Relaxed surfaces of Rh9In3Sn8K3 (R-3m)

Miller indices refer to the conventional cell with roughly a = 5.6 Å, c = 59.2 Å. A slab's termination, or an adsorbate's site, needn't be the most stable one. Unless it was free, the lattice is the bulk crystal's, which may come from another functional.

A (0001) slab (3 In, 3 K, 9 Rh and 8 Sn atoms, net moment 0.9 μB), relaxed in r2SCAN+rVV10 with the first 12 atoms held:
23
Lattice="5.5728 0 0 -2.7864 4.8262 0 0 0 33.3833" pbc="T T F"
Sn 2.786 1.609 13.438
In 0 3.217 13.424
In 0 0 15.585
Rh 2.786 0 15.585
Rh -1.393 2.413 15.585
Rh 1.393 2.413 15.585
In 2.786 1.609 17.747
Sn 0 3.217 17.733
Sn 0 0 19.759
Rh -1.383 2.419 19.913
Rh 1.383 2.419 19.913
Rh 0 4.815 19.913
K 0 0 7.467
Sn 2.786 1.609 9.094
Sn 0 3.217 9.093
Rh 2.786 0.006 11.259
Rh 1.398 2.41 11.259
Rh 4.174 2.41 11.259
Sn 0 0 11.362
Sn 2.786 1.609 22.065
Sn 0 3.217 22.081
K 0 0 23.41
K 2.786 1.609 25.84

A (10-14) slab (9 In, 9 K, 27 Rh and 24 Sn atoms), relaxed in r2SCAN+rVV10 with the first 29 atoms held:
69
Lattice="5.5728 0 0 0 21.0442 0 0 0 29.5233" pbc="T T F"
K 2.786 8.907 12.375
In 2.786 19.478 12.359
Rh 1.393 0.738 12.464
Rh 4.18 0.738 12.464
In 0 3.042 12.569
K 0 13.613 12.553
Rh 0 5.6 13.449
Sn 2.786 5.449 13.485
Sn 2.786 15.387 13.673
Rh 1.383 17.663 13.793
Rh 4.19 17.663 13.793
Sn 0 19.983 13.887
Sn 0 8.169 14.302
Rh 0 1.476 14.762
In 2.786 1.476 14.762
K 2.786 11.998 14.762
Sn 0 15.826 15.222
Sn 0 4.012 15.637
Rh 1.383 6.332 15.73
Rh 4.19 6.332 15.73
Sn 2.786 8.609 15.85
Sn 2.786 18.546 16.038
Rh 0 18.396 16.074
K 0 10.383 16.97
In 0 20.954 16.954
Rh 1.393 2.214 17.059
Rh 4.18 2.214 17.059
K 2.786 15.089 17.148
In 2.786 4.518 17.164
K 5.57 6.356 7.022
In 2.78 1.474 8.01
Rh 2.789 3.912 8.878
Sn 0.009 14.184 8.874
Sn 2.797 18.532 9.075
Sn 5.571 3.849 9.174
Rh 0.008 18.643 9.249
Rh 1.348 16.33 9.356
Rh 4.24 16.328 9.36
Sn 2.786 6.53 9.464
K 0.004 10.534 9.458
Rh 2.785 20.919 10.041
In 5.572 21.016 10.322
Sn 2.791 14.28 10.381
Sn 2.786 2.489 11.081
Sn 5.571 7.131 11.089
Rh 1.428 4.867 11.178
Rh 4.139 4.867 11.184
Rh 2.789 16.815 11.507
Sn 0.004 17.326 11.49
Sn 0.004 6.67 18.033
Rh 2.789 7.18 18.017
Rh 1.428 19.128 18.345
Rh 4.139 19.128 18.339
Sn 2.786 0.462 18.443
Sn 5.571 16.865 18.435
Sn 2.791 9.716 19.143
In 5.572 2.98 19.202
Rh 2.785 3.077 19.482
K 0.004 13.462 20.065
Sn 2.786 17.466 20.059
Rh 1.348 7.665 20.167
Rh 4.24 7.668 20.163
Rh 0.008 5.353 20.274
Sn 5.571 20.147 20.349
Sn 2.797 5.463 20.448
Sn 0.009 9.812 20.649
Rh 2.789 20.084 20.645
In 2.78 1.477 21.513
K 5.57 17.639 22.501

A (01-12) slab (9 In, 9 K, 27 Rh and 24 Sn atoms, net moment 0.2 μB), relaxed in r2SCAN+rVV10 with the first 23 atoms held:
69
Lattice="5.5728 0 0 0 20.2929 0 0 0 29.291" pbc="T T F"
Sn 2.786 12.13 12.545
Sn 0 2.59 12.642
Rh 2.786 2.741 12.678
K 0 6.176 13.218
In 2.786 16.373 13.226
Rh 1.383 14.106 13.683
Rh 4.19 14.106 13.683
Sn 2.786 0.335 13.91
Sn 0 11.821 14.125
Rh 1.393 18.38 14.363
Rh 4.18 18.38 14.363
Sn 2.786 4.646 14.602
Sn 0 16.132 14.817
Rh 1.403 2.361 15.044
Rh 4.17 2.361 15.044
In 0 0.094 15.5
K 2.786 10.291 15.508
Rh 0 13.726 16.048
Sn 2.786 13.877 16.084
Sn 0 4.337 16.182
K 0 7.851 16.746
Rh 0 17.997 16.746
In 2.786 17.997 16.746
K 2.786 6.479 7.359
Sn 0 13.324 7.524
Rh 0 3.408 7.925
Sn 2.786 3.178 8.075
In 0 17.187 8.54
Sn 2.786 12.719 8.96
Sn 0 1.065 9.057
Rh 1.333 14.925 9.12
Rh 4.24 14.925 9.12
Sn 0 5.442 9.605
Rh 1.336 19.167 9.697
Rh 4.237 19.167 9.697
Sn 2.786 16.961 9.987
Rh 1.342 3.117 10.329
Rh 4.23 3.117 10.329
K 0 11.348 10.522
In 2.786 0.888 10.71
K 2.786 8.636 11.148
Sn 2.786 5.117 11.302
Rh 2.786 14.456 11.28
Sn 0 14.731 11.447
Rh 2.786 18.788 11.946
In 0 18.747 12.055
Sn 2.786 1.771 17.291
Rh 0 1.995 17.438
Sn 0 11.375 17.434
In 0 15.636 17.99
Rh 1.437 13.403 18.407
Rh 4.136 13.403 18.407
Sn 0 19.809 18.678
K 2.786 4.758 18.835
Sn 2.786 11.056 19.044
Rh 1.433 17.619 19.128
Rh 4.14 17.619 19.128
Rh 1.455 1.483 19.624
Rh 4.118 1.483 19.624
Sn 2.786 15.365 19.714
In 2.786 19.535 20.468
Sn 0 13.228 20.68
Rh 2.786 13.003 20.804
K 0 9.758 20.95
Sn 0 3.06 21.117
In 0 17.179 21.386
Rh 2.786 17.151 21.561
Sn 2.786 1.893 21.937
K 2.786 5.003 23.038

A (01-12) slab (15 In, 15 K, 45 Rh and 40 Sn atoms, net moment 1.6 μB), relaxed in r2SCAN+rVV10 with the first 23 atoms held:
115
Lattice="5.5728 0 0 0 20.2929 0 0 0 38.8212" pbc="T T F"
Sn 0 11.365 17.31
Sn 2.786 1.825 17.408
Rh 0 1.976 17.443
K 2.786 5.411 17.983
In 0 15.608 17.992
Rh 1.403 13.341 18.448
Rh 4.17 13.341 18.448
Sn 0 19.863 18.675
Sn 2.786 11.056 18.89
Rh 1.393 17.615 19.128
Rh 4.18 17.615 19.128
Sn 0 3.881 19.367
Sn 2.786 15.367 19.582
Rh 1.383 1.596 19.809
Rh 4.19 1.596 19.809
K 0 9.526 20.273
In 2.786 19.622 20.265
Rh 2.786 12.961 20.813
Sn 0 13.111 20.849
Sn 2.786 3.571 20.947
K 2.786 7.086 21.511
In 0 17.232 21.511
Rh 2.786 17.232 21.511
Sn 0 14.336 6.855
K 2.786 6.526 7.37
Sn 2.786 13.364 7.704
Rh 0 3.453 7.943
Sn 2.786 3.232 8.105
In 0 17.276 8.489
Sn 0 1.122 9.079
Rh 1.338 15.024 9.096
Rh 4.235 15.024 9.096
Sn 0 5.495 9.593
K 0 11.764 9.666
Rh 1.334 19.221 9.717
Rh 4.239 19.221 9.717
Sn 2.786 17.032 9.975
Rh 1.335 3.164 10.361
Rh 4.237 3.164 10.361
In 2.786 0.952 10.736
Sn 2.786 5.183 11.276
K 2.786 8.74 11.295
Rh 2.786 14.633 11.291
Sn 0 14.745 11.451
Rh 2.786 18.847 11.956
In 0 18.786 12.074
Sn 2.786 12.234 12.265
Sn 0 2.624 12.714
Rh 2.786 2.839 12.704
K 0 6.203 13.1
In 2.786 16.433 13.225
Rh 1.41 14.124 13.701
Rh 4.163 14.124 13.701
Sn 2.786 0.368 13.91
Sn 0 11.868 13.93
Rh 1.409 18.406 14.377
Rh 4.164 18.406 14.377
Sn 2.786 4.699 14.615
Sn 0 16.143 14.824
Rh 1.407 2.385 15.052
Rh 4.165 2.385 15.052
K 2.786 10.396 15.356
In 0 0.106 15.5
Rh 0 13.688 16.037
Sn 2.786 13.868 16.103
Sn 0 4.35 16.186
K 0 7.87 16.706
Rh 0 18.006 16.743
In 2.786 18.009 16.761
Sn 2.786 10.584 22.075
Sn 0 1.078 22.161
Rh 2.786 1.246 22.217
In 2.786 14.834 22.755
K 0 4.584 22.928
Rh 1.379 12.553 23.201
Rh 4.193 12.553 23.201
Sn 2.786 19.091 23.43
Sn 0 10.243 23.656
Rh 1.393 16.829 23.886
Rh 4.18 16.829 23.886
Sn 2.786 3.068 24.314
Sn 0 14.578 24.339
Rh 1.379 0.814 24.556
Rh 4.194 0.814 24.556
In 0 18.807 25.034
K 2.786 8.658 25.154
Sn 2.786 12.297 25.539
Rh 0 12.112 25.557
Sn 0 2.708 25.977
In 2.786 16.445 26.233
Rh 0 16.401 26.286
Sn 2.786 0.158 26.8
Rh 0 0.325 26.982
Sn 0 9.772 26.984
K 0 6.187 27.275
In 0 14.027 27.491
Rh 1.448 11.801 27.9
Rh 4.125 11.801 27.9
Sn 0 18.184 28.239
K 2.786 3.062 28.525
Sn 2.786 9.438 28.624
Rh 1.438 16.007 28.64
Rh 4.135 16.007 28.64
Sn 2.786 13.756 29.203
Rh 1.459 20.15 29.166
Rh 4.113 20.15 29.166
In 2.786 17.903 30.022
Sn 0 11.701 30.175
Rh 2.786 11.413 30.325
Sn 0 1.395 30.694
K 0 8.393 30.897
In 0 15.528 30.896
Rh 2.786 15.506 31.077
Sn 2.786 0.213 31.508
K 2.786 3.327 32.634

A (0001) slab (6 In, 6 K, 18 Rh and 16 Sn atoms, net moment 0.5 μB), relaxed in r2SCAN+rVV10 with the first 32 atoms held:
46
Lattice="5.5728 0 0 0 9.6523 0 0 0 35.5962" pbc="T T F"
Rh 0 1.62 13.47
Rh 1.383 4.016 13.47
Rh 4.19 4.016 13.47
Rh 2.786 6.446 13.47
Rh 1.403 8.842 13.47
Rh 4.17 8.842 13.47
Sn 2.786 1.609 13.624
Sn 0 6.435 13.624
In 0 0 15.636
In 2.786 4.826 15.636
Sn 0 3.217 15.651
Sn 2.786 8.044 15.651
Rh 0 1.609 17.798
In 2.786 1.609 17.798
Rh 1.393 4.022 17.798
Rh 4.18 4.022 17.798
In 0 6.435 17.798
Rh 2.786 6.435 17.798
Rh 1.393 8.848 17.798
Rh 4.18 8.848 17.798
Sn 0 0 19.946
Sn 2.786 4.826 19.946
In 0 3.217 19.96
In 2.786 8.044 19.96
Sn 2.786 1.609 21.972
Sn 0 6.435 21.972
Rh 0 1.597 22.126
Rh 1.403 4.028 22.126
Rh 4.17 4.028 22.126
Rh 2.786 6.423 22.126
Rh 1.383 8.854 22.126
Rh 4.19 8.854 22.126
K 0 0.293 7.69
K 0 6.308 9.659
K 2.786 1.705 9.987
Sn 0 3.228 11.308
Sn 2.786 4.859 11.33
Sn 2.786 8.031 11.288
Sn 0 9.619 11.314
Sn 0 3.251 24.282
Sn 2.786 4.838 24.308
Sn 2.786 8.011 24.266
Sn 0 9.642 24.288
K 2.786 1.512 25.609
K 0 6.561 25.937
K 0 2.924 27.906

A (10-11) slab (9 In, 9 K, 27 Rh and 24 Sn atoms), relaxed in r2SCAN+rVV10 with the first 25 atoms held:
69
Lattice="5.5728 0 0 -2.7864 20.1007 0 0 0 29.5344" pbc="T T F"
Sn 2.786 13.865 12.133
K 2.786 8.166 12.591
Sn 2.786 4.547 12.881
Rh 0 4.701 12.88
Rh 0 0.386 13.215
In 2.786 0.386 13.215
Sn 0 16.327 13.549
Rh 2.786 16.172 13.55
K 0 12.707 13.84
Sn 0 7.008 14.298
Sn 0 2.656 14.647
In 2.786 18.461 14.992
Rh 1.383 4.893 15.269
Rh 4.19 4.893 15.269
Sn 2.786 14.178 15.336
Rh 1.393 0.579 15.621
Rh 4.18 0.579 15.621
K 2.786 10.63 15.621
Sn 2.786 7.082 15.906
Rh -1.383 16.367 15.973
Rh 1.383 16.367 15.973
In 2.786 2.798 16.249
Sn 0 18.604 16.594
Sn 0 14.252 16.944
K 0 8.553 17.401
K 0.002 7.091 7.04
Rh 2.787 4.211 8.082
K 2.786 12.872 8.111
Rh 2.787 0.057 8.348
Sn 0 3.959 8.274
In 0 0.033 8.529
Rh 0 15.747 8.756
Sn 2.787 16.095 8.922
Sn 2.788 6.528 9.303
Sn 2.786 2.204 9.742
In 0 18.077 9.969
K -0.001 10.157 10.326
Sn 0 13.759 10.402
Rh 1.432 4.443 10.509
Rh 4.142 4.441 10.509
Rh 1.434 0.157 10.831
Rh 4.139 0.157 10.831
Sn 0 6.649 10.97
Rh -1.373 16.001 11.203
Rh 1.373 16.001 11.202
In 0.001 2.362 11.445
Sn 2.787 18.227 11.783
Sn 0 4.895 17.588
Rh 2.786 5.093 17.681
In 0 0.778 17.951
Rh 2.786 0.786 18.06
Sn 2.787 16.684 18.254
Rh 0 16.562 18.354
K 2.784 12.859 18.719
Sn 2.788 7.456 19.348
Sn 2.785 3.088 19.545
Rh 1.324 5.311 19.885
Rh 4.248 5.307 19.884
In 0.001 18.86 19.866
Rh 1.346 0.981 20.323
Rh 4.227 0.982 20.322
Sn -0.002 14.51 20.264
Rh -1.46 16.724 20.578
Rh 1.461 16.72 20.578
In 0.001 3.204 20.936
Sn -0.004 7.384 20.868
Sn 2.786 18.972 21.161
Sn 2.79 14.738 21.738
K -0.011 11.148 21.819

A (01-15) slab (9 In, 9 K, 27 Rh and 24 Sn atoms, net moment 0.3 μB), relaxed in r2SCAN+rVV10 with the first 35 atoms held:
69
Lattice="5.5728 0 0 2.7864 21.5905 0 0 0 30.8228" pbc="T T F"
Sn 5.573 7.805 12.259
In 5.573 17.004 12.484
Rh 4.17 19.316 12.54
Rh 6.976 19.316 12.54
Sn 5.573 0.051 12.613
In 2.786 14.399 13.172
Rh 5.573 14.399 13.172
Sn 2.786 7.155 13.731
Rh 1.403 9.481 13.804
Rh 4.17 9.481 13.804
In 5.573 11.793 13.86
Sn 5.573 20.992 14.085
K 5.573 5.357 14.743
Sn 2.786 18.272 14.727
Rh 5.573 18.411 14.795
K 2.786 2.704 15.411
Sn 2.786 11.207 15.358
Rh 4.18 13.5 15.411
Rh 6.966 13.5 15.411
Sn 5.573 15.792 15.465
Rh 2.786 8.589 16.028
K 5.573 0.051 16.08
Sn 5.573 8.727 16.096
Sn 2.786 6.007 16.737
In 2.786 15.206 16.963
Rh 4.19 17.518 17.018
Rh 6.956 17.518 17.018
Sn 5.573 19.844 17.092
Rh 2.786 12.601 17.651
In 5.573 12.601 17.651
Sn 5.573 5.357 18.21
Rh 1.383 7.683 18.283
Rh 4.19 7.683 18.283
In 2.786 9.995 18.338
Sn 2.786 19.194 18.564
Sn 2.786 9.976 7.711
Sn 5.573 9.156 8.989
Rh 4.116 11.299 9.543
Rh 7.03 11.299 9.543
In 2.786 13.629 9.466
K 2.786 7.206 10.008
Sn 5.573 19.746 10.327
Rh 2.787 20.134 10.336
K 2.786 1.386 10.8
Sn 5.573 13.087 10.842
Sn 2.786 17.583 10.918
Rh 4.136 15.307 11.011
Rh 7.01 15.307 11.01
K 5.572 4.369 11.196
Rh 5.573 10.374 11.55
Sn 2.786 10.51 11.736
Sn 5.573 16.433 19.045
Rh 2.786 16.653 19.312
K 5.573 0.951 19.707
Sn 5.573 9.335 19.921
Rh 4.226 11.652 19.883
Rh 6.919 11.652 19.883
Sn 2.786 13.862 19.936
K 2.786 3.993 20.011
Rh 5.573 6.783 20.486
Sn 2.786 7.222 20.521
K 5.572 19.472 20.901
Rh 4.276 15.562 21.24
Rh 6.869 15.561 21.239
In 5.573 13.22 21.661
In 2.786 10.682 21.965
Sn 2.786 17.56 22.027
Rh 5.573 10.644 22.14
Sn 5.573 16.614 23.282

A (01-15) slab (15 In, 15 K, 45 Rh and 40 Sn atoms, net moment 1 μB), relaxed in r2SCAN+rVV10 with the first 35 atoms held:
115
Lattice="5.5728 0 0 2.7864 21.5905 0 0 0 39.7802" pbc="T T F"
Sn 2.786 6.007 16.737
In 2.786 15.206 16.963
Rh 4.19 17.518 17.018
Rh 6.956 17.518 17.018
Sn 5.573 19.844 17.092
Rh 2.786 12.601 17.651
In 5.573 12.601 17.651
Sn 5.573 5.357 18.21
Rh 1.383 7.683 18.283
Rh 4.19 7.683 18.283
In 2.786 9.995 18.338
Sn 2.786 19.194 18.564
K 2.786 3.559 19.222
Sn 5.573 16.474 19.206
Rh 2.786 16.613 19.274
Sn 5.573 9.409 19.837
K 5.573 0.906 19.89
Rh 4.18 11.702 19.89
Rh 6.966 11.702 19.89
Sn 2.786 13.994 19.944
Rh 5.573 6.791 20.506
Sn 2.786 6.929 20.575
K 5.573 19.844 20.559
Sn 5.573 4.209 21.216
In 5.573 13.408 21.442
Rh 4.17 15.72 21.497
Rh 6.976 15.72 21.497
Sn 2.786 18.046 21.57
In 2.786 10.803 22.129
Rh 5.573 10.803 22.129
Sn 2.786 3.559 22.689
Rh 1.403 5.885 22.762
Rh 4.17 5.885 22.762
In 5.573 8.197 22.817
Sn 5.573 17.396 23.043
K 5.573 11.958 6.766
Sn 2.786 9.767 7.757
K 5.573 16.938 8.636
Sn 5.573 9.044 9.128
In 2.786 13.598 9.429
Rh 1.464 11.252 9.538
Rh 4.109 11.252 9.538
K 2.786 6.933 10.064
Rh 2.786 20.104 10.33
Sn 5.573 20.089 10.487
Sn 5.573 13.085 10.804
Rh 4.102 15.289 11.014
Rh 7.043 15.289 11.014
Sn 2.786 17.598 10.996
K 2.786 1.962 11.446
Rh 5.573 10.473 11.617
Sn 2.786 10.49 11.772
Sn 5.573 7.848 12.178
Sn 5.573 0.08 12.442
In 5.573 17.037 12.462
Rh 4.137 19.308 12.643
Rh 7.008 19.308 12.643
Rh 5.573 14.436 13.124
In 2.786 14.37 13.262
Sn 2.786 7.148 13.724
Rh 1.39 9.46 13.833
Rh 4.183 9.46 13.833
In 5.573 11.817 13.894
Sn 5.573 21.034 14.074
K 5.573 4.95 14.556
Sn 2.786 18.3 14.813
Rh 5.573 18.395 14.811
Sn 2.786 11.213 15.375
Rh 4.191 13.507 15.418
Rh 6.955 13.507 15.418
Sn 5.573 15.785 15.456
K 5.573 0.413 15.988
Rh 2.786 8.593 16.043
Sn 5.573 8.65 16.098
Sn 2.786 14.75 23.687
Rh 5.573 14.822 23.742
K 5.573 1.358 23.799
Sn 2.786 7.63 24.303
Rh 1.391 9.905 24.358
Rh 4.181 9.905 24.358
Sn 5.573 12.2 24.411
Rh 2.786 5.016 24.968
Sn 5.573 5.103 24.974
K 2.786 18.364 25.163
Sn 2.786 2.387 25.709
In 2.786 11.585 25.908
Rh 4.168 13.936 25.94
Rh 6.977 13.936 25.94
Sn 5.573 16.212 26.139
Rh 2.786 8.963 26.605
In 5.573 9.022 26.558
Rh 1.348 4.113 27.15
Rh 4.224 4.113 27.15
Sn 5.573 1.728 27.309
In 2.786 6.382 27.297
Sn 2.786 15.469 27.706
Sn 5.573 12.867 28.004
Rh 2.786 12.919 28.206
K 5.573 21.569 28.45
Rh 1.336 8.07 28.812
Rh 4.237 8.07 28.812
Sn 5.573 5.718 28.892
Sn 2.786 10.272 28.893
Sn 2.786 3.358 29.285
Rh 5.573 3.205 29.474
K 2.786 18.464 29.453
Rh 4.257 11.972 30.23
Rh 6.889 11.972 30.23
In 5.573 9.605 30.6
K 5.573 15.15 30.634
In 2.786 7.257 30.921
Rh 5.573 7.021 31.105
Sn 2.786 12.945 32.12
K 2.786 4.297 32.564
Sn 5.573 11.858 32.672

A (02-21) slab (15 In, 15 K, 45 Rh and 40 Sn atoms, net moment 0.1 μB), relaxed in r2SCAN+rVV10 with the first 38 atoms held:
115
Lattice="5.5728 0 0 -2.7864 40.1048 0 0 0 27.4729" pbc="T T F"
Sn 2.786 3.977 11.564
Rh 0 4.13 11.582
Rh -1.383 24.183 11.565
Rh 1.383 24.183 11.565
K 2.786 7.605 11.71
Sn 2.786 13.318 11.939
Sn 2.786 17.681 12.114
In 2.786 21.986 12.287
Sn 2.786 26.28 12.459
K 2.786 29.837 12.602
Sn 2.786 33.393 12.745
In 2.786 37.687 12.917
Sn 0 1.888 13.09
Sn 0 6.25 13.265
K 0 11.963 13.495
Rh 2.786 15.438 13.623
Sn 0 15.592 13.64
Rh -1.383 35.49 13.64
Rh 1.383 35.49 13.64
In 0 19.762 13.808
Rh 2.786 19.762 13.808
Rh -1.393 39.814 13.808
Rh 1.393 39.814 13.808
Rh 1.383 4.034 13.976
Rh 4.19 4.034 13.976
Sn 0 23.932 13.975
Rh 2.786 24.086 13.993
K 0 27.561 14.121
Sn 0 33.274 14.35
Sn 0 37.636 14.525
In 2.786 1.837 14.698
Sn 2.786 6.131 14.871
K 2.786 9.687 15.013
Sn 2.786 13.244 15.156
In 2.786 17.538 15.329
Sn 2.786 21.843 15.501
Sn 2.786 26.206 15.677
K 2.786 31.919 15.906
K -0.002 31.724 6.138
K 0 3.337 6.515
Sn 0 34.978 6.803
Sn 2.787 33.896 7.756
In 0 37.903 8.166
Sn 2.786 6.319 8.299
Sn 2.787 2.031 8.5
K 2.786 11.891 8.606
K 2.785 27.429 8.732
Rh 0 15.563 8.832
Sn 2.786 15.653 8.997
Rh 0 20.066 8.958
Rh -1.352 35.716 8.981
Rh 1.353 35.716 8.981
In 2.786 20.031 9.128
Rh -1.362 39.983 9.082
Rh 1.362 39.983 9.082
Rh 0 24.234 9.163
Rh 1.465 4.218 9.28
Rh 4.108 4.218 9.28
Sn 2.786 24.012 9.289
Sn 2.787 37.816 9.656
In 0 2.031 9.875
Sn 0 6.353 9.856
K 0 32.602 10.241
Sn 0 13.414 10.254
In 0 17.769 10.267
Sn 0 22.035 10.597
Sn -0.001 26.366 10.715
Rh 2.786 35.57 11.228
Rh 1.37 15.555 11.276
Rh 4.203 15.554 11.276
Sn 0 35.787 11.311
Rh -1.351 19.839 11.421
Rh 1.351 19.839 11.42
Rh 2.786 39.9 11.37
In 0 39.886 11.46
Sn 2.786 35.577 15.932
Rh 4.217 15.35 15.997
Rh 1.356 15.35 15.997
Rh 0 35.39 16.044
Rh -1.352 19.685 16.195
Rh 1.352 19.685 16.195
Rh 0 39.726 16.247
In 2.786 39.75 16.154
Sn 0 3.731 16.28
Rh -1.371 23.968 16.34
Rh 1.371 23.968 16.34
Rh 2.786 3.959 16.405
K 0 7.327 16.814
Sn 0.001 13.134 16.899
Sn 0 17.492 17.028
In 0 21.755 17.347
Sn 0 26.11 17.358
In 0 37.493 17.745
Sn 0 33.147 17.753
Sn 2.786 1.684 17.977
Sn 2.786 15.49 18.272
Rh -1.477 35.299 18.277
Rh 1.477 35.299 18.277
Sn 2.786 5.99 18.445
Rh 0 15.275 18.421
In 2.786 19.503 18.489
Rh -1.433 39.623 18.533
Rh 1.433 39.623 18.533
Rh 1.323 3.802 18.613
Rh 4.25 3.802 18.613
Sn 2.786 23.868 18.62
Rh 0 19.466 18.66
Rh 0 23.962 18.782
K 2.788 12.117 18.989
K 2.786 27.616 19.02
Sn 2.786 37.467 19.108
Sn 2.787 33.21 19.289
In 0 1.615 19.433
Sn 0 5.626 19.97
K 0 35.991 21.077
